Relaxed structures: I4/mmm In(101) on Fm-3m DyH2(111)

9 cells of In(101) on 7 of DyH2(111), with [1-1-1] along [2-31]; the film is strained by −2.5% and −3.1% in the plane and +4.6% along its normal. The learned potential PET-MAD placed the film on the substrate, for up to three pairs of terminations. DFT then relaxed up to 6 Å on each side of the interface, with the rest of the substrate held and the rest of the film rigid, and the same atoms of each slab alone.

The interface (Dy28H56In45), relaxed in r2SCAN+rVV10:
129
Lattice="-1.8273 9.4947 0 -7.309 -6.3298 0 0 0 38.4" pbc="T T F"
H -7.315 -4.216 7.259
H -5.488 -1.051 7.259
H -1.833 -1.051 7.259
H -7.315 2.114 7.259
H -3.661 2.114 7.259
H -5.488 5.279 7.259
H -1.833 5.279 7.259
Dy -5.489 -3.168 8.191
Dy -7.316 -0.003 8.191
Dy -3.662 -0.003 8.191
Dy -0.007 -0.003 8.191
Dy -5.489 3.161 8.191
Dy -1.835 3.162 8.191
Dy -3.662 6.326 8.191
H -7.321 -2.113 8.871
H -3.666 -2.113 8.871
H -5.493 1.052 8.871
H -1.839 1.052 8.871
H -7.321 4.217 8.871
H -3.666 4.217 8.871
H -1.839 7.382 8.871
H -5.49 -3.166 10.38
H -7.317 -0.001 10.38
H -3.663 -0.001 10.38
H -0.009 -0.001 10.38
H -5.49 3.164 10.38
H -1.836 3.164 10.38
H -3.663 6.329 10.38
Dy -7.316 -2.113 11.159
Dy -3.661 -2.113 11.159
Dy -5.489 1.052 11.159
Dy -1.834 1.052 11.159
Dy -7.316 4.216 11.159
Dy -3.661 4.216 11.159
Dy -1.834 7.381 11.159
H -7.317 -4.221 11.906
H -5.49 -1.056 11.906
H -1.835 -1.056 11.906
H -7.317 2.109 11.906
H -3.662 2.109 11.906
H -5.49 5.274 11.906
H -1.835 5.274 11.906
H -7.31 -2.109 13.413
H -3.67 -2.125 13.413
H -5.481 1.033 13.415
H -1.829 1.043 13.402
H -7.314 4.201 13.401
H -3.66 4.21 13.407
H -1.838 7.375 13.398
Dy -7.307 -4.224 14.087
Dy -5.483 -1.077 14.138
Dy -1.846 -1.075 14.096
Dy -7.314 2.084 14.09
Dy -3.652 2.09 14.1
Dy -5.499 5.258 14.11
Dy -1.832 5.272 14.108
H -0.014 -0.013 14.854
H -5.489 3.142 14.916
H -1.833 3.156 14.913
H -3.675 6.311 14.924
H -5.492 -3.179 14.981
H -7.307 -0.022 14.974
H -3.67 -0.015 14.978
H -7.305 -4.222 16.316
H -1.865 -1.094 16.326
H -7.314 2.064 16.32
H -3.645 2.077 16.34
H -5.478 -1.094 16.416
H -5.517 5.254 16.355
H -1.829 5.281 16.352
Dy -1.817 3.166 17.146
Dy -1.836 9.462 17.053
Dy -7.355 0.003 17.245
H -5.484 0.994 17.189
H -1.815 1.051 17.189
Dy -5.478 3.106 17.157
H -7.31 4.16 17.243
H -3.664 4.197 17.182
Dy -3.703 6.313 17.168
Dy -5.516 -3.241 17.277
H -7.297 -2.111 17.274
Dy -3.624 -0.006 17.265
H -1.868 7.366 17.337
H -3.7 -2.123 17.376
In -0.527 1.646 19.72
In -3.381 2.489 19.846
In -7.491 2.692 19.813
In -3.132 8.288 19.79
In -5.393 4.769 19.875
In -2.392 5.408 19.947
In -5.505 0.61 20.003
In -4.072 -1.958 20.131
In -7.029 -1.947 20.084
In -1.046 1.417 22.66
In -7.102 3.642 22.657
In -4.629 5.56 22.732
In -2.211 7.733 22.652
In -5.947 -2.795 22.809
In -3.361 -0.759 22.811
In -6.537 0.515 22.811
In -4.047 2.403 22.773
In -1.581 4.629 22.764
In -5.722 -2.748 25.79
In -3.285 -0.638 25.79
In -6.331 0.417 25.79
In -0.849 1.472 25.79
In -3.894 2.527 25.79
In -6.94 3.582 25.79
In -1.458 4.637 25.79
In -4.503 5.692 25.79
In -2.067 7.802 25.79
In -7.562 -3.09 28.573
In -5.125 -0.98 28.573
In -8.171 0.075 28.573
In -2.689 1.13 28.573
In -5.734 2.185 28.573
In -8.78 3.24 28.573
In -3.298 4.295 28.573
In -6.344 5.35 28.573
In -3.907 7.46 28.573
In -6.353 -4.479 31.356
In -3.916 -2.369 31.356
In -6.962 -1.314 31.356
In -1.48 -0.259 31.356
In -4.526 0.796 31.356
In -7.571 1.851 31.356
In -2.089 2.905 31.356
In -5.135 3.961 31.356
In -2.698 6.07 31.356

The strained slab of I4/mmm In(101) alone (In45), relaxed in r2SCAN+rVV10:
45
Lattice="-1.8273 9.4947 0 -7.309 -6.3298 0 0 0 25.6" pbc="T T F"
In -6.814 -4.695 7.115
In -4.375 -2.588 7.112
In -7.427 -1.536 7.12
In -1.94 -0.476 7.122
In -4.992 0.571 7.113
In -8.029 1.637 7.117
In -2.556 2.684 7.111
In -5.592 3.745 7.122
In -3.155 5.856 7.12
In -6.139 -2.768 9.958
In -3.705 -0.658 9.959
In -6.748 0.399 9.958
In -1.267 1.452 9.958
In -4.311 2.507 9.96
In -7.358 3.562 9.962
In -1.875 4.616 9.961
In -4.921 5.673 9.959
In -2.485 7.781 9.963
In -4.93 -4.168 12.799
In -2.494 -2.058 12.799
In -5.539 -1.004 12.799
In -0.058 0.051 12.799
In -3.103 1.106 12.799
In -6.149 2.161 12.799
In -0.667 3.216 12.799
In -3.712 4.271 12.799
In -1.276 6.381 12.799
In -6.771 -4.51 15.582
In -4.334 -2.4 15.582
In -7.38 -1.345 15.582
In -1.898 -0.29 15.582
In -4.943 0.765 15.582
In -7.989 1.82 15.582
In -2.507 2.875 15.582
In -5.552 3.93 15.582
In -3.116 6.039 15.582
In -6.17 -2.735 18.366
In -3.734 -0.625 18.366
In -6.78 0.43 18.366
In -1.298 1.485 18.366
In -4.343 2.54 18.366
In -7.389 3.595 18.366
In -1.907 4.65 18.366
In -4.952 5.705 18.366
In -2.516 7.815 18.366
